Relaxed structures: P-43m Cu3TaSe4(110) on F-43m InP(110)

1 cell of Cu3TaSe4(110) on 2 of InP(110), with [001] along [001]; the film is strained by +4.7% and +4.7% in the plane and −2.9% along its normal. The learned potential PET-MAD placed the film on the substrate, for up to three pairs of terminations. DFT then relaxed up to 6 Å on each side of the interface, with the rest of the substrate held and the rest of the film rigid, and the same atoms of each slab alone.

The strained slab of P-43m Cu3TaSe4(110) alone (15 Cu, 20 Se and 5 Ta atoms), relaxed in r2SCAN+rVV10:
40
Lattice="0 5.886 0 -8.3241 0 0 0 0 33.6" pbc="T T F"
Se -8.227 1.443 7.147
Cu -6.363 2.764 7.512
Se -1.99 4.41 9.027
Cu -0.037 0.015 9.139
Ta -0.071 2.959 9.084
Se -6.355 4.414 9.147
Se -4.23 1.549 10.973
Cu -6.339 2.886 11.041
Cu -2.157 2.971 10.986
Se -0.099 1.547 11.082
Cu -4.234 0.041 12.945
Ta -4.231 2.994 12.94
Se -6.217 4.427 12.942
Se -2.248 4.421 12.943
Se -0.062 1.547 14.832
Se -4.227 1.547 14.91
Cu -6.303 2.925 14.871
Cu -2.147 2.923 14.872
Cu -0.072 0.041 16.803
Ta -0.069 2.994 16.798
Se -6.41 4.421 16.801
Se -2.055 4.427 16.801
Se -4.225 1.547 18.691
Cu -6.309 2.923 18.73
Cu -2.141 2.925 18.73
Se -0.065 1.547 18.768
Cu -4.234 0.041 20.662
Ta -4.231 2.994 20.657
Se -6.217 4.427 20.66
Se -2.248 4.421 20.66
Se -0.101 1.563 22.536
Cu -6.331 2.872 22.547
Se -4.233 1.548 22.628
Cu -2.175 2.967 22.606
Se -6.359 4.412 24.444
Cu -0.036 0.021 24.455
Ta -0.077 2.971 24.534
Se -1.992 4.424 24.552
Cu -6.31 2.716 26.036
Se -8.184 1.435 26.453
